Relaxed structures: Fd-3m Si(110) on R-3m KLaO2(0001)

6 cells of Si(110) on 10 of KLaO2(0001), with [1-1-2] along [1-100]; the film is strained by −1.6% and −3.6% in the plane and +1.8% along its normal. The learned potential PET-MAD placed the film on the substrate, for up to three pairs of terminations. DFT then relaxed up to 6 Å on each side of the interface, with the rest of the substrate held and the rest of the film rigid, and the same atoms of each slab alone.

The interface (H12K30La30O60Si144), relaxed in r2SCAN+rVV10:
276
Lattice="-5.5549 -3.2071 0 9.2582 -16.0357 0 0 0 57.6" pbc="T T F"
K 5.389 -16.133 6.813
K 3.538 -12.926 6.813
K 1.686 -9.719 6.813
K -0.166 -6.512 6.813
K -2.017 -3.305 6.813
O 5.442 -13.961 8.376
O 3.59 -10.754 8.376
O 1.739 -7.547 8.376
O -0.113 -4.34 8.376
O -1.964 -1.133 8.376
O 3.761 -17.07 8.57
O 1.909 -13.863 8.57
O 0.058 -10.656 8.57
O -1.794 -7.449 8.57
O -3.646 -4.242 8.57
La 7.411 -14.961 9.514
La 5.559 -11.754 9.514
La 3.707 -8.546 9.514
La 1.856 -5.339 9.514
La 0.004 -2.132 9.514
La 5.539 -18.179 9.755
La 3.687 -14.972 9.755
La 1.835 -11.765 9.755
La -0.016 -8.558 9.755
La -1.868 -5.351 9.755
O 7.345 -12.865 10.811
O 5.494 -9.658 10.811
O 3.642 -6.451 10.811
O 1.79 -3.244 10.811
O -0.061 -0.036 10.811
O 5.597 -16.009 10.89
O 3.746 -12.802 10.89
O 1.894 -9.595 10.89
O 0.042 -6.388 10.89
O -1.809 -3.181 10.89
K 3.703 -17.105 12.716
K 1.852 -13.898 12.716
K 5.555 -13.898 12.716
K 0 -10.691 12.716
K 3.703 -10.691 12.716
K -1.852 -7.483 12.716
K 1.852 -7.483 12.716
K -3.703 -4.276 12.716
K 0 -4.276 12.716
K -1.852 -1.069 12.716
O 3.703 -14.967 14.6
O 7.407 -14.967 14.6
O 1.852 -11.759 14.6
O 5.555 -11.759 14.6
O 0 -8.552 14.6
O 3.703 -8.552 14.6
O -1.852 -5.345 14.6
O 1.852 -5.345 14.6
O -3.703 -2.138 14.6
O 0 -2.138 14.6
La 5.555 -16.036 15.799
La 3.703 -12.829 15.799
La 7.407 -12.829 15.799
La 1.852 -9.621 15.799
La 5.555 -9.621 15.799
La 0 -6.414 15.799
La 3.703 -6.414 15.799
La -1.852 -3.207 15.799
La 1.852 -3.207 15.799
La 0 0 15.799
O 3.703 -17.105 16.997
O 1.852 -13.898 16.997
O 5.555 -13.898 16.997
O 0 -10.691 16.997
O 3.703 -10.691 16.997
O -1.852 -7.483 16.997
O 1.852 -7.483 16.997
O -3.703 -4.276 16.997
O 0 -4.276 16.997
O -1.852 -1.069 16.997
K 3.703 -14.967 18.882
K 7.407 -14.967 18.882
K 1.852 -11.759 18.882
K 5.555 -11.759 18.882
K 0 -8.552 18.882
K 3.703 -8.552 18.882
K -1.852 -5.345 18.882
K 1.852 -5.345 18.882
K -3.703 -2.138 18.882
K 0 -2.138 18.882
O 5.5 -16.068 20.693
O 3.651 -12.863 20.689
O 1.8 -9.652 20.686
O -0.052 -6.447 20.685
O -1.911 -3.242 20.687
O 1.916 -16 20.798
O 0.067 -12.795 20.788
O -1.788 -9.588 20.787
O -3.646 -6.381 20.781
O -5.495 -3.173 20.791
La 7.404 -17.101 21.834
La 5.56 -13.898 21.84
La 3.71 -10.69 21.827
La 1.858 -7.486 21.831
La 0.002 -4.281 21.827
La 3.694 -17.11 22.126
La 1.84 -13.907 22.097
La -0.008 -10.699 22.101
La -1.863 -7.495 22.097
La -3.727 -4.291 22.07
O 7.323 -15.018 23.003
O 5.471 -11.806 22.992
O 3.627 -8.6 22.988
O 1.769 -5.396 22.994
O -0.089 -2.195 22.985
O 5.667 -18.104 23.183
O 3.836 -14.897 23.193
O 1.971 -11.692 23.172
O 0.123 -8.48 23.181
O -1.736 -5.294 23.172
K 3.831 -12.724 24.836
K 0.197 -6.325 24.849
K -1.778 -3.17 24.772
K 5.791 -15.902 24.916
K 2.051 -9.541 24.857
Si 8.62 -14.974 27.763
Si 3.418 -14.485 27.798
Si 3.716 -10.773 27.798
Si 0.51 -8.442 27.785
Si -0.934 -2.621 27.883
Si -0.679 -6.565 28.45
Si -0.94 -10.118 28.463
Si 5.151 -9.107 28.51
Si 0.25 -4.52 28.457
Si 4.342 -16.446 28.611
Si 4.692 -12.73 28.601
Si 0.357 -0.858 28.58
Si 7.66 -14.808 29.979
Si 2.474 -14.31 29.994
Si 2.751 -10.527 29.988
Si 1.438 -8.578 29.992
Si -1.921 -2.486 30.039
Si 6.108 -16.546 30.108
Si 6.444 -12.816 30.108
Si 1.263 -12.321 30.113
Si 2.962 -6.811 30.089
Si -2.261 -6.246 30.095
Si 1.824 -4.798 30.101
Si -3.44 -4.239 30.086
Si 3.333 -18.169 31.998
Si 3.666 -14.438 32.019
Si -0.071 -12.156 32.045
Si 3.966 -10.693 32.007
Si -1.277 -10.166 32.039
Si 0.232 -8.41 32.008
Si -0.957 -6.41 32.042
Si -0.665 -2.66 32.017
Si 4.851 -16.428 32.072
Si 5.17 -12.684 32.062
Si 0.528 -4.652 32.053
Si -4.711 -4.118 32.057
Si 6.143 -16.568 33.995
Si 7.643 -14.819 33.995
Si 2.397 -14.284 33.995
Si 6.452 -12.826 33.995
Si 1.205 -12.292 33.995
Si 2.706 -10.543 33.995
Si 1.514 -8.55 33.995
Si 3.014 -6.801 33.995
Si -2.232 -6.266 33.995
Si 1.823 -4.809 33.995
Si -3.424 -4.274 33.995
Si -1.924 -2.525 33.995
Si 3.366 -18.172 35.95
Si 4.866 -16.422 35.95
Si 3.674 -14.43 35.95
Si 5.174 -12.681 35.95
Si -0.072 -12.146 35.95
Si 3.983 -10.688 35.95
Si -1.263 -10.154 35.95
Si 0.237 -8.405 35.95
Si -0.955 -6.412 35.95
Si 0.545 -4.663 35.95
Si -4.701 -4.128 35.95
Si -0.646 -2.67 35.95
Si 6.143 -16.568 37.904
Si 7.643 -14.819 37.905
Si 2.397 -14.284 37.905
Si 6.452 -12.826 37.904
Si 1.205 -12.292 37.904
Si 2.706 -10.543 37.905
Si 1.514 -8.55 37.904
Si 3.014 -6.801 37.905
Si -2.232 -6.266 37.905
Si 1.823 -4.809 37.904
Si -3.424 -4.274 37.904
Si -1.924 -2.525 37.905
Si 3.366 -18.172 39.859
Si 4.866 -16.422 39.859
Si 3.674 -14.43 39.859
Si 5.174 -12.681 39.859
Si -0.072 -12.146 39.859
Si 3.983 -10.688 39.859
Si -1.263 -10.154 39.859
Si 0.237 -8.405 39.859
Si -0.955 -6.412 39.859
Si 0.545 -4.663 39.859
Si -4.701 -4.128 39.859
Si -0.646 -2.67 39.859
Si 6.143 -16.568 41.814
Si 7.643 -14.819 41.814
Si 2.397 -14.284 41.814
Si 6.452 -12.826 41.814
Si 1.205 -12.292 41.814
Si 2.706 -10.543 41.814
Si 1.514 -8.55 41.814
Si 3.014 -6.801 41.814
Si -2.232 -6.266 41.814
Si 1.823 -4.809 41.814
Si -3.424 -4.274 41.814
Si -1.924 -2.525 41.814
Si 3.366 -18.172 43.769
Si 4.866 -16.422 43.769
Si 3.674 -14.43 43.769
Si 5.174 -12.681 43.769
Si -0.072 -12.146 43.769
Si 3.983 -10.688 43.769
Si -1.263 -10.154 43.769
Si 0.237 -8.405 43.769
Si -0.955 -6.412 43.769
Si 0.545 -4.663 43.769
Si -4.701 -4.128 43.769
Si -0.646 -2.67 43.769
Si 6.146 -16.565 45.716
Si 7.641 -14.814 45.715
Si 2.394 -14.279 45.715
Si 6.455 -12.823 45.716
Si 1.208 -12.289 45.716
Si 2.703 -10.538 45.715
Si 1.517 -8.547 45.716
Si 3.011 -6.796 45.715
Si -2.235 -6.261 45.715
Si 1.826 -4.805 45.716
Si -3.421 -4.271 45.716
Si -1.926 -2.52 45.715
Si 3.361 -18.164 47.666
Si 4.866 -16.415 47.663
Si 3.67 -14.422 47.666
Si 5.175 -12.673 47.663
Si -0.072 -12.139 47.663
Si 3.978 -10.681 47.666
Si -1.268 -10.146 47.666
Si 0.237 -8.397 47.663
Si -0.96 -6.405 47.666
Si 0.546 -4.655 47.663
Si -4.701 -4.121 47.663
Si -0.651 -2.663 47.666
Si 6.139 -16.559 49.615
Si 7.637 -14.803 49.614
Si 2.391 -14.269 49.614
Si 6.448 -12.817 49.615
Si 1.202 -12.283 49.615
Si 2.699 -10.527 49.614
Si 1.51 -8.541 49.615
Si 3.008 -6.785 49.614
Si -2.238 -6.251 49.614
Si 1.819 -4.8 49.615
Si -3.427 -4.265 49.615
Si -1.93 -2.509 49.614
H 5.22 -16.495 50.791
H 8.555 -14.866 50.791
H 3.308 -14.332 50.791
H 5.528 -12.753 50.791
H 0.282 -12.219 50.791
H 3.617 -10.59 50.791
H 0.591 -8.477 50.791
H 3.925 -6.848 50.791
H -1.321 -6.314 50.791
H 0.899 -4.735 50.791
H -4.347 -4.201 50.791
H -1.012 -2.572 50.791

The strained slab of Fd-3m Si(110) alone (H12Si144), relaxed in r2SCAN+rVV10:
156
Lattice="-5.5549 -3.2071 0 9.2582 -16.0357 0 0 0 36" pbc="T T F"
Si 8.646 -15.047 6.516
Si 3.4 -14.512 6.516
Si 3.708 -10.771 6.516
Si 4.017 -7.029 6.516
Si -1.229 -6.495 6.516
Si -0.921 -2.753 6.516
Si 4.37 -16.487 7.285
Si 4.679 -12.746 7.285
Si 4.987 -9.004 7.285
Si -0.259 -8.47 7.285
Si 0.05 -4.728 7.285
Si 0.358 -0.986 7.285
Si 7.656 -14.811 8.685
Si 2.41 -14.277 8.684
Si 2.719 -10.535 8.684
Si 3.027 -6.793 8.685
Si -2.219 -6.259 8.685
Si -1.911 -2.517 8.684
Si 6.13 -16.572 8.786
Si 6.438 -12.83 8.787
Si 1.192 -12.296 8.787
Si 1.5 -8.554 8.787
Si 1.809 -4.812 8.787
Si -3.437 -4.278 8.786
Si 3.324 -18.189 10.698
Si 4.838 -16.437 10.742
Si 3.633 -14.448 10.698
Si 5.147 -12.695 10.742
Si -0.1 -12.161 10.742
Si 3.942 -10.706 10.698
Si -1.305 -10.171 10.698
Si 0.209 -8.419 10.742
Si -0.996 -6.43 10.698
Si 0.518 -4.677 10.742
Si -4.729 -4.143 10.742
Si -0.687 -2.688 10.698
Si 6.127 -16.59 12.682
Si 7.627 -14.841 12.682
Si 2.381 -14.306 12.682
Si 6.436 -12.848 12.682
Si 1.19 -12.314 12.682
Si 2.69 -10.565 12.682
Si 1.498 -8.572 12.682
Si 2.998 -6.823 12.682
Si -2.248 -6.288 12.682
Si 1.807 -4.83 12.682
Si -3.44 -4.296 12.682
Si -1.939 -2.547 12.682
Si 3.35 -18.194 14.636
Si 4.85 -16.444 14.637
Si 3.658 -14.452 14.636
Si 5.159 -12.703 14.637
Si -0.088 -12.168 14.637
Si 3.967 -10.71 14.636
Si -1.279 -10.176 14.636
Si 0.221 -8.426 14.637
Si -0.971 -6.434 14.636
Si 0.529 -4.685 14.637
Si -4.717 -4.15 14.637
Si -0.662 -2.692 14.636
Si 6.127 -16.59 16.591
Si 7.627 -14.841 16.591
Si 2.381 -14.306 16.591
Si 6.436 -12.848 16.591
Si 1.19 -12.314 16.591
Si 2.69 -10.565 16.591
Si 1.498 -8.572 16.591
Si 2.998 -6.823 16.591
Si -2.248 -6.288 16.591
Si 1.807 -4.83 16.591
Si -3.44 -4.296 16.591
Si -1.939 -2.547 16.591
Si 3.35 -18.194 18.546
Si 4.85 -16.444 18.546
Si 3.658 -14.452 18.546
Si 5.159 -12.703 18.546
Si -0.088 -12.168 18.546
Si 3.967 -10.71 18.546
Si -1.279 -10.176 18.546
Si 0.221 -8.426 18.546
Si -0.971 -6.434 18.546
Si 0.529 -4.685 18.546
Si -4.717 -4.15 18.546
Si -0.662 -2.692 18.546
Si 6.127 -16.59 20.501
Si 7.627 -14.841 20.501
Si 2.381 -14.306 20.501
Si 6.436 -12.848 20.501
Si 1.19 -12.314 20.501
Si 2.69 -10.565 20.501
Si 1.498 -8.572 20.501
Si 2.998 -6.823 20.501
Si -2.248 -6.288 20.501
Si 1.807 -4.83 20.501
Si -3.44 -4.296 20.501
Si -1.939 -2.547 20.501
Si 3.35 -18.194 22.456
Si 4.85 -16.444 22.456
Si 3.658 -14.452 22.456
Si 5.159 -12.703 22.456
Si -0.088 -12.168 22.456
Si 3.967 -10.71 22.456
Si -1.279 -10.176 22.456
Si 0.221 -8.426 22.456
Si -0.971 -6.434 22.456
Si 0.529 -4.685 22.456
Si -4.717 -4.15 22.456
Si -0.662 -2.692 22.456
Si 6.13 -16.587 24.403
Si 7.625 -14.836 24.402
Si 2.378 -14.301 24.402
Si 6.439 -12.845 24.403
Si 1.193 -12.31 24.403
Si 2.687 -10.559 24.402
Si 1.501 -8.569 24.403
Si 2.996 -6.818 24.402
Si -2.251 -6.283 24.402
Si 1.81 -4.827 24.403
Si -3.437 -4.293 24.403
Si -1.942 -2.542 24.402
Si 4.85 -16.437 26.35
Si 5.159 -12.695 26.35
Si -0.087 -12.161 26.35
Si 0.221 -8.419 26.35
Si 0.53 -4.677 26.35
Si -4.716 -4.143 26.35
Si 3.345 -18.186 26.352
Si 3.654 -14.444 26.352
Si 3.962 -10.703 26.352
Si -1.284 -10.168 26.352
Si -0.975 -6.426 26.352
Si -0.667 -2.685 26.352
Si 6.124 -16.581 28.302
Si 7.621 -14.825 28.301
Si 2.375 -14.29 28.301
Si 6.432 -12.839 28.302
Si 1.186 -12.305 28.302
Si 2.683 -10.549 28.301
Si 1.495 -8.563 28.302
Si 2.992 -6.807 28.301
Si -2.254 -6.273 28.301
Si 1.803 -4.821 28.302
Si -3.443 -4.287 28.302
Si -1.946 -2.531 28.301
H 5.204 -16.517 29.478
H 8.539 -14.888 29.478
H 3.292 -14.353 29.478
H 5.513 -12.775 29.478
H 0.266 -12.24 29.478
H 3.601 -10.612 29.478
H 0.575 -8.499 29.478
H 3.91 -6.87 29.478
H -1.337 -6.336 29.478
H 0.883 -4.757 29.478
H -4.363 -4.223 29.478
H -1.028 -2.594 29.478
